Relaxed structures from a DFT study of interstitial H in amorphous InGaZnO4 (cooled at 3 K/ps)

They can include metastable forms and reference structures, such as a clean host or a free molecule. Learned potentials proposed many of the starting structures, and made any amorphous part.

A periodic cell (24 Ga, 1 H, 24 In, 96 O and 24 Zn atoms, charge +1), relaxed in r2SCAN:
169
Lattice="12.854 0 0 0 12.854 0 0 0 12.854" pbc="T T T"
In 3.422 4.001 0.043
Ga 8.805 7.036 0.07
O 0.184 7.862 0.053
In 6.009 11.726 0.472
O 12.555 2.397 0.577
O 5.051 2.735 0.689
Zn 1.206 6.197 0.822
In 11.646 11.625 0.785
O 1.748 12.796 0.762
Ga 11.866 4.079 0.882
Ga 1.731 8.88 0.952
O 10.506 9.936 0.951
O 7.749 10.585 1
O 9.821 12.707 0.993
O 10.328 7.166 1.108
In 3.634 0.954 1.248
O 7.295 7.119 1.178
Ga 11.695 8.548 1.19
O 7.841 2.605 1.337
In 5.464 6.104 1.282
O 0.299 10.114 1.266
Zn 9.647 1.735 1.531
O 2.457 2.731 1.524
Zn 8.482 4.483 1.651
O 3.499 5.284 1.79
O 2.861 10.172 1.752
O 10.356 3.651 1.861
O 0.018 5.184 1.929
O 5.521 0.368 2.029
In 0.788 1.618 2.153
O 4.842 7.939 2.198
In 6.978 8.898 2.185
O 1.73 7.48 2.257
Zn 9.036 11.065 2.457
O 12.479 12.646 2.469
In 6.032 2.597 2.591
O 6.304 4.77 2.639
O 5.683 10.524 2.584
In 1.387 11.392 2.634
Ga 4.172 9.565 2.83
Zn 3.357 6.84 3.044
O 2.378 0.349 3.131
O 11.899 8.226 3.096
Zn 2.965 3.935 3.165
In 10.023 7.117 3.227
O 8.78 9.022 3.207
O 10.267 1.327 3.421
O 8.739 5.509 3.353
Zn 6.109 12.174 3.615
O 4.228 2.551 3.719
In 0.362 6.32 3.716
O 0.013 2.595 3.821
O 7.998 12.174 3.849
In 11.032 3.585 3.888
Ga 11.36 12.773 3.931
Ga 7.034 5.749 4.047
O 10.548 11.063 3.995
Ga 3.536 1.005 4.394
O 6.912 2.2 4.404
O 11.371 5.602 4.43
O 6.75 7.596 4.437
O 0.539 10.429 4.399
Ga 11.579 9.503 4.52
O 1.801 4.694 4.594
O 3.652 9.438 4.577
O 3.998 6.361 4.728
In 8.676 1.376 4.762
O 4.569 12.388 4.8
Zn 8.357 8.524 5.077
O 10.291 8.012 5.233
Zn 1.831 9.135 5.225
O 1.255 7.344 5.302
Zn 1.147 2.891 5.37
Zn 8.937 11.368 5.352
O 12.21 0.244 5.52
O 10.046 2.983 5.604
O 6.602 5.015 5.648
In 4.964 7.976 5.697
O 2.475 1.492 5.802
Zn 6.313 3.123 5.949
Ga 2.537 6.04 5.88
Ga 4.008 11.2 6.088
Zn 10.644 6.332 6.18
O 9.276 0.15 6.272
O 11.743 9.94 6.381
In 0.294 11.503 6.391
Zn 11.297 1.606 6.516
O 8.609 9.842 6.519
O 5.287 9.962 6.514
O 2.258 10.643 6.633
O 0.132 2.691 7.103
O 8.96 5.773 7.126
O 4.979 2.64 7.193
Ga 7.154 5.865 7.183
O 3.614 7.195 7.198
Ga 3.573 1.531 7.281
O 1.657 5.377 7.416
O 6.451 7.619 7.356
O 7.701 2.661 7.5
Ga 10.288 9.718 7.496
O 3.988 12.552 7.518
In 9.555 3.847 7.62
O 11.468 5.311 7.703
In 6.87 9.792 7.764
Zn 8.517 0.824 7.891
Ga 0.196 4.384 7.871
O 10.34 1.979 8.1
O 6.933 11.892 8.304
O 6.141 5.052 8.508
Zn 2.016 7 8.534
O 10.172 11.24 8.523
O 0.519 12.094 8.468
O 2.608 2.292 8.603
O 10.256 8.283 8.599
In 4.995 6.821 8.849
In 2.265 10.832 8.843
In 6.16 2.922 8.916
Ga 5.255 12.294 8.902
In 0.759 1.506 8.999
Zn 11.286 6.71 9.124
O 1.785 8.818 9.125
Zn 2.784 4.005 9.543
Zn 8.488 11.505 9.609
O 5.187 1.094 9.71
O 0.632 3.848 9.653
O 3.28 5.871 9.715
O 7.551 9.6 9.696
O 4.207 10.95 9.655
O 8.675 0.691 9.85
O 9.688 3.778 9.854
Zn 8.762 7.831 9.864
H 11.325 9.188 9.931
Ga 10.055 1.953 9.97
O 0.221 6.68 10.001
In 11.584 11.756 9.954
O 11.849 1.128 10.05
O 6.915 6.992 10.268
O 4.685 8.283 10.402
O 11.952 9.713 10.471
O 2.019 0.537 10.559
O 10.059 6.594 10.65
O 6.773 3.442 10.822
Ga 3.732 1.215 10.864
In 0.797 8.564 10.944
Ga 0.348 5.116 10.982
Ga 6.495 8.722 11.045
O 3.507 3.016 11.098
Zn 6.629 5.306 11.082
Ga 3.846 9.802 11.212
O 2.047 10.599 11.173
Ga 9.918 4.895 11.252
O 9.692 11.466 11.269
Zn 3.519 6.747 11.457
O 10.008 1.774 11.934
O 8.3 8.469 11.878
Ga 1.574 12.222 11.913
O 12.518 12.26 11.875
Zn 11.993 1.407 11.974
O 11.668 4.654 11.98
Ga 9.072 0.162 12.066
O 1.812 5.295 12.117
O 5.486 10.005 12.139
O 4.941 5.589 12.211
O 2.719 8.378 12.234
O 4.29 0.106 12.291
O 7.259 0.233 12.295
In 6.704 2.195 12.404
Zn 9.079 10.089 12.496
O 8.587 5.193 12.561

A periodic cell (24 Ga, 1 H, 24 In, 96 O and 24 Zn atoms, charge +1), relaxed in HSE06:
169
Lattice="12.854 0 0 0 12.854 0 0 0 12.854" pbc="T T T"
In 3.422 4 0.062
Ga 8.8 7.042 0.065
O 0.168 7.884 0.054
In 6.017 11.744 0.439
O 12.56 2.385 0.585
O 5.061 2.74 0.702
Zn 1.153 6.212 0.805
In 11.653 11.636 0.791
O 1.763 12.783 0.761
Ga 11.866 4.059 0.888
Ga 1.726 8.878 0.959
O 10.512 9.961 0.955
O 7.738 10.601 0.989
O 9.836 12.718 0.971
O 10.312 7.202 1.112
In 3.639 0.951 1.246
O 7.279 7.134 1.156
Ga 11.688 8.568 1.198
O 7.841 2.608 1.343
In 5.471 6.097 1.295
O 0.299 10.121 1.269
O 2.464 2.712 1.522
Zn 9.642 1.725 1.551
Zn 8.499 4.483 1.662
O 3.53 5.259 1.807
O 2.845 10.15 1.789
O 10.367 3.636 1.883
O 0 5.182 1.929
O 5.517 0.349 2.005
In 0.796 1.612 2.154
O 1.722 7.462 2.246
O 4.84 7.924 2.194
In 6.977 8.908 2.15
Zn 9.024 11.062 2.462
O 12.484 12.645 2.472
In 6.039 2.604 2.596
O 6.323 4.773 2.644
O 5.681 10.498 2.574
In 1.385 11.39 2.633
Ga 4.177 9.545 2.836
Zn 3.355 6.826 3.038
O 2.368 0.342 3.129
O 11.89 8.235 3.096
Zn 2.987 3.922 3.175
In 10.02 7.137 3.219
O 8.752 9.024 3.2
O 8.74 5.541 3.347
O 10.267 1.305 3.432
Zn 6.101 12.153 3.591
O 4.24 2.52 3.703
In 0.361 6.307 3.711
O 0.016 2.584 3.819
O 7.99 12.17 3.85
In 11.052 3.584 3.894
Ga 11.369 12.762 3.937
O 10.55 11.061 4.002
Ga 7.042 5.753 4.056
Ga 3.535 0.984 4.386
O 6.932 2.211 4.398
O 11.377 5.597 4.422
O 0.536 10.433 4.401
O 6.743 7.583 4.464
Ga 11.575 9.505 4.52
O 1.802 4.692 4.586
O 3.661 9.402 4.578
O 3.985 6.362 4.737
In 8.681 1.374 4.753
O 4.555 12.36 4.782
Zn 8.348 8.527 5.072
O 10.28 8.007 5.217
Zn 1.835 9.136 5.205
O 1.251 7.341 5.279
Zn 1.155 2.89 5.371
Zn 8.932 11.376 5.356
O 12.202 0.223 5.534
O 10.053 2.985 5.593
O 6.616 5.012 5.653
In 4.958 7.964 5.703
O 2.505 1.513 5.795
Ga 2.524 6.043 5.874
Zn 6.326 3.122 5.954
Ga 4.017 11.204 6.104
Zn 10.633 6.317 6.165
O 9.252 0.161 6.267
O 11.739 9.935 6.379
In 0.29 11.488 6.396
Zn 11.311 1.624 6.509
O 8.607 9.843 6.522
O 5.278 9.95 6.525
O 2.26 10.654 6.634
O 0.143 2.694 7.11
O 8.953 5.76 7.133
O 4.992 2.649 7.206
Ga 7.148 5.862 7.191
O 3.616 7.19 7.202
Ga 3.586 1.546 7.282
O 1.642 5.387 7.404
O 6.442 7.612 7.366
O 7.706 2.679 7.521
Ga 10.287 9.717 7.499
O 4.017 12.572 7.493
In 9.558 3.851 7.628
O 11.469 5.31 7.704
In 6.866 9.79 7.758
Zn 8.532 0.851 7.889
Ga 0.196 4.385 7.877
O 10.349 1.999 8.094
O 6.916 11.87 8.324
O 6.134 5.059 8.521
Zn 2.024 6.994 8.536
O 10.186 11.238 8.524
O 0.531 12.082 8.464
O 2.606 2.287 8.603
O 10.267 8.293 8.608
In 4.988 6.826 8.846
In 2.245 10.803 8.838
In 6.163 2.928 8.921
Ga 5.242 12.297 8.898
In 0.772 1.493 9.001
Zn 11.283 6.709 9.129
O 1.775 8.809 9.138
Zn 2.777 4.001 9.569
O 4.177 10.958 9.631
Zn 8.493 11.506 9.595
O 5.17 1.098 9.698
O 0.636 3.859 9.655
O 3.286 5.874 9.72
O 7.548 9.583 9.679
O 8.697 0.69 9.837
O 9.697 3.776 9.861
Zn 8.762 7.832 9.871
H 11.344 9.199 9.908
O 11.864 1.117 10.033
Ga 10.07 1.954 9.961
O 0.211 6.681 10.026
In 11.581 11.758 9.958
O 6.903 6.994 10.283
O 4.682 8.289 10.399
O 11.969 9.722 10.446
O 2.012 0.559 10.58
O 10.05 6.583 10.648
O 6.751 3.437 10.831
Ga 3.731 1.225 10.866
In 0.79 8.562 10.948
Ga 0.349 5.114 10.99
Ga 6.493 8.727 11.033
O 3.504 3.021 11.12
Zn 6.583 5.304 11.072
Ga 3.841 9.809 11.193
O 2.052 10.607 11.169
Ga 9.923 4.893 11.258
O 9.686 11.471 11.26
Zn 3.52 6.753 11.463
O 10.025 1.771 11.911
O 8.298 8.478 11.878
Ga 1.572 12.223 11.912
O 12.515 12.259 11.88
Zn 11.996 1.404 11.969
O 11.671 4.647 11.989
Ga 9.081 0.172 12.051
O 1.805 5.287 12.132
O 5.484 10.029 12.109
O 4.929 5.595 12.236
O 2.698 8.384 12.23
O 4.301 0.129 12.29
O 7.271 0.26 12.29
In 6.704 2.209 12.42
Zn 9.083 10.098 12.499
O 8.616 5.197 12.581

A periodic cell (24 Ga, 24 In, 96 O and 24 Zn atoms), relaxed in r2SCAN:
168
Lattice="12.854 0 0 0 12.854 0 0 0 12.854" pbc="T T T"
In 3.421 4.008 0.037
Ga 8.82 7.03 0.029
O 0.184 7.865 0.055
In 6.009 11.724 0.452
O 12.555 2.401 0.552
O 5.055 2.744 0.684
Zn 1.17 6.214 0.805
In 11.65 11.614 0.792
O 1.766 12.806 0.766
Ga 11.863 4.08 0.864
Ga 1.73 8.883 0.933
O 10.506 9.927 0.935
O 7.76 10.593 0.973
O 9.827 12.703 0.998
O 10.321 7.157 1.105
In 3.639 0.963 1.246
O 7.311 7.097 1.16
Ga 11.689 8.536 1.178
O 7.847 2.602 1.323
In 5.473 6.099 1.268
O 0.307 10.121 1.267
Zn 9.659 1.74 1.525
O 2.457 2.738 1.522
Zn 8.485 4.487 1.627
O 2.865 10.171 1.746
O 3.519 5.277 1.791
O 10.361 3.655 1.854
O 0.007 5.184 1.925
O 5.527 0.369 2.018
In 0.783 1.629 2.144
In 6.99 8.898 2.13
O 1.73 7.48 2.245
O 4.854 7.939 2.175
Zn 9.033 11.061 2.447
O 12.487 12.653 2.464
In 6.039 2.599 2.581
O 6.32 4.764 2.62
O 5.694 10.522 2.561
In 1.395 11.396 2.629
Ga 4.184 9.562 2.812
Zn 3.356 6.844 3.022
O 2.375 0.357 3.134
O 11.903 8.229 3.081
Zn 2.97 3.941 3.167
In 10.034 7.1 3.234
O 8.772 9.023 3.179
O 8.747 5.489 3.346
O 10.275 1.325 3.404
Zn 6.115 12.172 3.601
O 4.234 2.551 3.71
In 0.352 6.332 3.716
O 0.008 2.612 3.811
O 8.002 12.174 3.84
In 11.037 3.636 3.89
Ga 11.364 12.775 3.923
Ga 7.043 5.738 4.039
O 10.553 11.065 3.982
Ga 3.538 1.008 4.392
O 6.913 2.187 4.392
O 6.758 7.581 4.431
O 0.537 10.431 4.392
O 11.369 5.638 4.46
Ga 11.572 9.503 4.518
O 1.802 4.699 4.592
O 3.661 9.434 4.557
In 8.691 1.388 4.743
O 3.982 6.37 4.709
O 4.572 12.386 4.787
Zn 8.349 8.548 5.051
O 10.289 8.044 5.192
Zn 1.839 9.14 5.208
O 1.254 7.354 5.296
Zn 8.944 11.376 5.35
Zn 1.138 2.906 5.37
O 12.221 0.243 5.509
O 10.058 2.976 5.585
O 6.523 5.005 5.615
In 4.968 7.963 5.684
O 2.475 1.505 5.795
Zn 6.311 3.109 5.938
Ga 2.53 6.049 5.88
Ga 4.014 11.191 6.074
O 9.29 0.162 6.253
Zn 10.607 6.483 6.323
O 11.743 9.936 6.386
In 0.295 11.496 6.388
Zn 11.31 1.612 6.498
O 8.604 9.854 6.491
O 5.295 9.953 6.493
O 2.268 10.628 6.61
O 8.905 5.708 7.011
O 0.123 2.723 7.095
Ga 7.117 5.835 7.149
O 4.986 2.608 7.186
O 3.62 7.176 7.185
Ga 3.564 1.521 7.281
O 6.443 7.602 7.346
O 1.636 5.391 7.413
O 7.712 2.673 7.477
Ga 10.296 9.688 7.526
O 3.987 12.542 7.504
In 9.591 3.865 7.61
In 6.883 9.784 7.74
O 11.438 5.357 7.759
Zn 8.539 0.845 7.865
Ga 0.157 4.418 7.876
O 10.358 1.992 8.085
O 10.084 8.048 8.264
O 6.928 11.877 8.295
O 0.57 12.113 8.43
O 6.119 5.031 8.489
Zn 2.018 6.997 8.549
O 10.149 11.221 8.505
O 2.593 2.28 8.599
In 4.993 6.812 8.845
In 2.275 10.825 8.829
In 6.176 2.904 8.902
Ga 5.254 12.286 8.892
In 0.735 1.488 8.988
Zn 11.354 6.947 9.217
O 1.908 8.807 9.168
Zn 2.77 3.996 9.531
O 0.626 3.854 9.648
O 4.224 10.934 9.633
Zn 8.491 11.525 9.586
O 5.177 1.088 9.695
O 3.283 5.856 9.713
O 7.573 9.568 9.665
O 8.648 0.714 9.813
O 9.691 3.768 9.848
Zn 8.745 7.801 9.77
O 11.834 1.071 10.034
Ga 10.064 1.931 9.956
O 0.26 6.699 10
In 11.603 11.6 9.979
O 6.922 6.968 10.243
O 11.951 9.639 10.323
O 4.706 8.269 10.405
O 2.003 0.57 10.579
O 10.045 6.647 10.673
O 6.762 3.434 10.813
Ga 3.727 1.224 10.855
In 0.739 8.658 10.918
Ga 0.354 5.128 10.969
Ga 6.508 8.712 11.027
O 3.514 3.026 11.09
Zn 6.623 5.297 11.076
Ga 9.929 4.919 11.211
Ga 3.846 9.788 11.194
O 2.088 10.635 11.177
O 9.67 11.471 11.255
Zn 3.494 6.753 11.449
O 10.007 1.761 11.925
O 8.271 8.47 11.876
Ga 1.57 12.234 11.917
O 12.521 12.269 11.902
Zn 11.995 1.388 11.952
O 11.669 4.681 11.966
Ga 9.08 0.153 12.082
O 1.808 5.294 12.121
O 5.492 10.009 12.117
O 4.934 5.596 12.2
O 2.719 8.388 12.225
O 4.312 0.135 12.285
O 7.265 0.232 12.284
In 6.7 2.188 12.395
O 8.596 5.184 12.532
Zn 9.095 10.072 12.461

A periodic cell (24 Ga, 1 H, 24 In, 96 O and 24 Zn atoms, charge -1), relaxed in r2SCAN:
169
Lattice="12.854 0 0 0 12.854 0 0 0 12.854" pbc="T T T"
In 3.411 3.972 0.006
O 0.209 7.834 0.114
In 6.03 11.819 0.406
O 12.581 2.391 0.489
O 5.088 2.784 0.698
Ga 11.908 4.076 0.831
Zn 1.269 6.184 0.826
In 11.65 11.613 0.769
O 1.771 12.815 0.755
O 9.927 12.823 0.843
O 10.513 9.923 0.894
O 10.276 7.148 1.046
Ga 1.728 8.865 1.035
O 7.821 10.779 0.956
O 7.343 6.91 1.147
Ga 11.645 8.494 1.132
O 0.343 10.153 1.232
In 3.648 0.966 1.261
In 5.483 6.008 1.285
O 7.87 2.671 1.411
Zn 9.698 1.767 1.5
O 2.459 2.724 1.496
Zn 8.594 4.542 1.609
In 7.021 8.905 1.701
O 10.424 3.65 1.847
O 3.463 5.269 1.766
O 2.89 10.125 1.844
O 0.096 5.123 1.896
O 5.528 0.371 2.029
In 0.773 1.628 2.115
O 4.89 7.884 2.161
O 1.76 7.45 2.309
O 12.498 12.652 2.441
O 5.782 10.462 2.537
Zn 9.002 10.947 2.526
In 6.026 2.615 2.625
In 1.416 11.404 2.613
O 6.13 4.758 2.813
Ga 4.281 9.519 2.828
O 11.882 8.232 3.023
O 2.384 0.357 3.123
Zn 3.418 6.804 3.052
O 8.654 8.944 3.054
Zn 2.947 3.932 3.166
In 9.997 7.066 3.19
O 10.28 1.304 3.379
O 8.699 5.447 3.358
Zn 6.13 12.123 3.575
O 4.19 2.519 3.705
In 0.35 6.319 3.666
O 0.007 2.586 3.805
In 11.041 3.633 3.907
O 10.548 11.046 3.895
O 8.012 12.152 3.869
Ga 11.366 12.755 3.891
Ga 7.021 5.706 4.126
O 11.356 5.653 4.319
Ga 3.549 0.961 4.403
O 6.84 2.046 4.424
Ga 11.581 9.499 4.445
O 0.573 10.415 4.351
O 1.779 4.667 4.61
O 6.742 7.48 4.629
O 3.736 9.429 4.591
In 8.681 1.347 4.688
O 3.958 6.346 4.779
O 4.59 12.337 4.782
Zn 8.302 8.557 4.948
O 10.27 8.033 5.13
Zn 1.873 9.122 5.175
O 1.188 7.365 5.273
Zn 1.133 2.828 5.372
Zn 8.948 11.391 5.4
O 12.216 0.224 5.481
O 9.953 2.967 5.536
O 6.719 4.881 5.739
In 4.938 7.965 5.745
O 2.468 1.419 5.808
Ga 2.444 6.058 5.892
Zn 6.335 2.999 5.974
Ga 4.077 11.134 6.083
O 9.342 0.187 6.249
O 11.702 10.018 6.268
In 0.326 11.483 6.344
Zn 10.885 6.686 6.45
O 8.621 9.816 6.42
Zn 11.22 1.544 6.485
O 5.339 9.924 6.641
O 2.291 10.611 6.588
O 0.122 2.588 7.102
O 4.946 2.576 7.178
O 3.421 7.258 7.177
Ga 3.554 1.452 7.301
O 11.345 5.047 7.327
Ga 6.907 5.756 7.324
O 1.51 5.398 7.405
Ga 10.3 9.583 7.419
O 6.234 7.516 7.45
O 3.993 12.478 7.53
O 7.656 2.676 7.552
In 9.541 3.896 7.56
O 8.673 5.817 7.727
Ga 0.075 4.326 7.816
Zn 8.424 0.807 7.857
In 7.003 9.681 7.865
O 10.272 1.988 8.044
O 10.763 7.921 8.001
O 7.008 11.998 8.085
O 0.551 12.028 8.436
O 10.134 11.02 8.55
O 2.575 2.262 8.591
Zn 1.767 7.008 8.561
H 8.473 8.632 8.607
O 5.812 5.024 8.66
In 4.72 6.919 8.846
In 2.34 10.833 8.797
In 6.075 2.862 8.938
Ga 5.357 12.2 8.865
In 0.729 1.42 8.954
Zn 8.663 7.112 9.234
O 1.853 8.847 9.168
Zn 2.71 3.995 9.525
O 0.577 3.893 9.615
Zn 8.459 11.516 9.59
O 5.188 1.018 9.669
O 3.102 5.903 9.743
O 4.222 10.982 9.707
O 8.697 0.685 9.848
O 9.818 3.835 9.791
Zn 11.311 7.783 9.839
Ga 10.086 1.971 9.894
O 7.025 10.139 9.924
O 11.824 1.036 9.988
In 11.585 11.518 9.975
O 0.203 6.806 10.082
O 6.948 7.017 10.28
O 4.677 8.274 10.497
O 11.929 9.524 10.541
O 2.023 0.538 10.553
Ga 3.751 1.187 10.831
O 6.795 3.463 10.786
O 9.87 6.763 10.803
Ga 0.352 5.186 10.931
Zn 6.389 5.312 10.872
O 3.563 3.008 11.037
In 0.902 8.708 11.041
Ga 6.529 8.749 11.034
Ga 9.978 4.924 11.199
O 2.112 10.619 11.229
O 9.725 11.499 11.23
Ga 3.893 9.841 11.279
Zn 3.449 6.744 11.505
O 10.014 1.88 11.844
O 12.535 12.227 11.848
Zn 11.96 1.362 11.916
Ga 1.575 12.236 11.913
Ga 9.096 0.241 11.955
O 11.698 4.752 11.964
O 1.807 5.261 12.104
O 4.883 5.567 12.196
O 8.043 8.595 12.183
O 4.302 0.138 12.294
O 7.293 0.357 12.289
O 2.719 8.378 12.316
O 5.426 9.988 12.331
In 6.799 2.332 12.446
Zn 9.099 10.149 12.425
O 8.695 5.1 12.539
Ga 8.818 6.988 12.711

A periodic cell (24 Ga, 1 H, 24 In, 96 O and 24 Zn atoms, charge -1), relaxed in HSE06:
169
Lattice="12.854 0 0 0 12.854 0 0 0 12.854" pbc="T T T"
In 3.405 3.977 0.025
O 0.178 7.865 0.121
In 6.037 11.816 0.376
O 12.594 2.374 0.493
O 5.086 2.774 0.705
Ga 11.912 4.051 0.829
Zn 1.193 6.214 0.793
In 11.658 11.63 0.774
O 1.789 12.802 0.754
O 9.922 12.812 0.838
O 10.512 9.961 0.924
Ga 1.716 8.863 1.047
O 7.781 10.732 0.974
O 7.295 6.997 1.087
O 10.259 7.19 1.06
In 3.657 0.959 1.249
Ga 11.63 8.524 1.156
O 0.342 10.165 1.242
In 5.479 6.031 1.287
O 7.86 2.666 1.386
Zn 9.683 1.749 1.508
O 2.469 2.705 1.494
Zn 8.61 4.527 1.6
O 10.43 3.626 1.847
O 3.499 5.244 1.784
In 7.01 8.905 1.819
O 0.097 5.104 1.883
O 2.869 10.104 1.884
O 5.523 0.332 1.995
In 0.788 1.62 2.112
O 4.866 7.872 2.189
O 1.742 7.428 2.3
O 12.503 12.655 2.443
Zn 9.008 10.95 2.524
In 6.034 2.632 2.615
O 5.773 10.421 2.608
In 1.411 11.405 2.617
O 6.16 4.772 2.783
Ga 4.26 9.502 2.858
O 11.871 8.251 3.039
O 2.38 0.349 3.119
Zn 3.399 6.78 3.053
O 8.675 8.949 3.09
Zn 2.968 3.913 3.171
In 10.026 7.058 3.204
O 8.689 5.488 3.321
O 10.278 1.289 3.384
Zn 6.129 12.116 3.562
O 4.212 2.492 3.686
In 0.369 6.276 3.667
O 0.013 2.57 3.797
In 11.056 3.61 3.896
O 10.556 11.054 3.913
O 8.013 12.16 3.863
Ga 11.377 12.756 3.897
Ga 7.027 5.715 4.116
O 11.368 5.624 4.254
Ga 3.551 0.946 4.391
O 6.875 2.086 4.401
O 0.569 10.424 4.36
Ga 11.577 9.503 4.453
O 1.786 4.661 4.603
O 6.736 7.485 4.62
O 3.726 9.41 4.617
In 8.687 1.348 4.687
O 3.949 6.347 4.79
O 4.583 12.324 4.77
Zn 8.315 8.536 4.974
O 10.27 7.997 5.15
Zn 1.861 9.119 5.173
O 1.193 7.35 5.253
Zn 1.134 2.822 5.372
Zn 8.956 11.4 5.39
O 12.213 0.212 5.492
O 9.967 2.966 5.524
O 6.734 4.89 5.725
O 2.496 1.444 5.796
In 4.933 7.954 5.752
Ga 2.443 6.061 5.898
Zn 6.344 3.008 5.968
Ga 4.08 11.13 6.082
O 9.332 0.199 6.245
O 11.699 10.013 6.274
In 0.319 11.474 6.346
O 8.627 9.829 6.423
Zn 11.219 1.554 6.482
Zn 10.84 6.698 6.527
O 5.338 9.917 6.638
O 2.289 10.623 6.589
O 0.13 2.588 7.111
O 4.961 2.58 7.179
O 3.434 7.247 7.192
Ga 3.566 1.466 7.296
O 11.345 5.035 7.326
Ga 6.912 5.752 7.316
O 1.501 5.405 7.399
O 6.231 7.505 7.436
Ga 10.294 9.6 7.43
O 4.013 12.496 7.498
O 7.663 2.683 7.555
In 9.546 3.893 7.571
O 8.678 5.81 7.719
Ga 0.078 4.326 7.82
Zn 8.427 0.81 7.86
In 6.996 9.691 7.851
O 10.275 1.999 8.046
O 10.749 7.952 8.035
O 7.004 12.007 8.089
O 0.57 12.026 8.421
O 2.573 2.249 8.592
O 5.822 5.014 8.646
Zn 1.792 7.003 8.575
H 8.449 8.638 8.585
O 10.143 11.028 8.562
In 2.328 10.814 8.779
Ga 5.347 12.216 8.845
In 0.742 1.389 8.938
In 6.088 2.866 8.931
In 4.744 6.915 8.853
Zn 8.642 7.111 9.246
O 1.845 8.853 9.172
Zn 2.698 3.99 9.547
O 0.581 3.917 9.617
Zn 8.452 11.507 9.596
O 5.172 1.032 9.652
O 3.126 5.904 9.745
O 4.2 10.996 9.671
O 8.715 0.679 9.848
O 9.808 3.826 9.809
Ga 10.097 1.967 9.891
Zn 11.32 7.795 9.864
O 6.997 10.141 9.895
O 11.841 1.024 9.97
In 11.569 11.518 9.997
O 0.216 6.819 10.108
O 6.9 7.006 10.252
O 4.668 8.283 10.497
O 11.953 9.542 10.544
O 2.014 0.549 10.564
Ga 3.74 1.202 10.823
O 6.761 3.445 10.797
O 9.881 6.748 10.774
Ga 0.353 5.194 10.938
Zn 6.363 5.301 10.883
In 0.912 8.72 11.046
Ga 6.535 8.752 11.017
O 3.538 3.013 11.063
Ga 9.981 4.932 11.203
Ga 3.9 9.863 11.246
O 2.125 10.623 11.231
O 9.717 11.492 11.237
Zn 3.45 6.752 11.507
O 10.042 1.861 11.833
Ga 9.106 0.242 11.943
Zn 11.979 1.362 11.902
Ga 1.58 12.235 11.912
O 12.538 12.227 11.855
O 11.7 4.744 11.968
O 1.805 5.265 12.112
O 8.111 8.59 12.051
O 4.875 5.569 12.216
O 4.315 0.165 12.28
O 7.305 0.352 12.285
O 2.689 8.374 12.323
O 5.418 10.018 12.302
In 6.768 2.305 12.444
O 8.706 5.137 12.549
Zn 9.091 10.149 12.456
Ga 8.814 7.02 12.717
